Relaxed structures: K on CdTe(110)

The contact is strained to fit the semiconductor's face, in one or more orientations, and the learned potential PET-MAD chose the terminations. DFT then relaxed each cell, with the semiconductor's middle held.

A periodic cell with two interfaces (Cd33K21Te38), relaxed in r2SCAN:
92
Lattice="4.6391 6.5606 0 -9.2781 6.5606 0 2.3413 5.4088 37.7954" pbc="T T T"
Cd 0 0 0
Te -2.32 1.64 0
Cd -4.639 6.561 0
Cd 0 6.561 0
Te -6.959 8.201 0
Te -2.32 8.201 0
Cd -2.32 3.28 2.32
Te -4.639 4.92 2.32
Te 0 4.92 2.32
Cd -6.959 9.841 2.32
Cd -2.319 9.841 2.32
Te -4.639 11.481 2.32
Cd -4.639 6.561 4.639
Cd 0 6.561 4.639
Te -6.959 8.201 4.639
Te -2.319 8.201 4.639
Te 2.32 8.201 4.639
Cd -4.639 13.121 4.639
Cd -2.325 3.389 6.795
Te -4.765 4.899 6.961
Te -0.008 4.984 6.964
Cd -2.464 9.644 7.023
Cd -6.98 9.847 7.012
Te -4.653 11.579 7.107
Te 2.045 8.521 9.158
Cd 4.352 7.049 9.274
Cd -3.577 5.704 9.379
Cd 0.102 6.466 9.502
Te -2.24 8.145 9.472
Te -7.084 8.507 9.55
K -2.353 11.538 9.895
Cd 1.655 4.491 10.817
Te -5.078 12.232 11.94
Te 0.324 11.469 11.961
K -4.579 8.514 12.1
K 3.085 9.296 12.167
Cd 0.262 6.354 12.53
Cd -0.808 8.848 12.876
K -2.253 12.083 14.008
Te -0.334 4.607 14.82
K -6.264 11.246 14.998
Cd -2.554 8.985 15.149
K -3.992 14.624 15.176
K 1.033 11.566 15.296
Te -5.22 8.05 15.825
K 0.499 7.495 16.439
Te -1.391 10.17 17.588
Te 3.593 6.745 17.669
K 4.051 10.18 18.273
K -4.686 10.147 18.59
K 0.549 12.706 18.85
K -2.892 13.663 19.695
K -1.452 8.145 20.526
K 2.111 6.882 20.682
Te -4.731 8.228 21.606
Te -4.537 13.93 22.671
K 2.545 10.223 22.769
K -7.272 10.309 22.827
K -2.837 10.94 22.762
Te 0.092 7.631 23.497
K -2.955 7.248 25.037
K -2.357 13.985 25.361
K 2.868 7.087 25.461
Cd 0.102 9.138 25.932
Te -2.221 10.682 26.037
Te 2.582 10.565 26.157
Cd 5.548 10.58 26.563
K -5.001 10.225 27.733
Te -0.19 7.447 28.383
Te 0.06 13.629 28.442
Te -4.581 13.682 28.399
Cd -2.208 12.025 28.581
Cd 2.379 11.997 28.572
Cd 2.036 5.745 28.673
Cd 4.689 8.632 30.785
Cd 0.001 15.161 30.838
Te -2.301 16.905 30.832
Cd 0.007 8.776 30.874
Te -2.363 10.343 30.855
Te 2.389 10.334 30.854
Cd 2.341 5.409 33.156
Te 0.022 7.049 33.156
Cd -2.298 11.969 33.156
Cd 2.341 11.969 33.156
Te -4.617 13.61 33.156
Te 0.022 13.61 33.156
Cd 0.022 8.689 35.476
Cd 4.661 8.689 35.476
Te -2.298 10.329 35.476
Te 2.341 10.329 35.476
Cd 0.022 15.25 35.476
Te -2.298 16.89 35.476
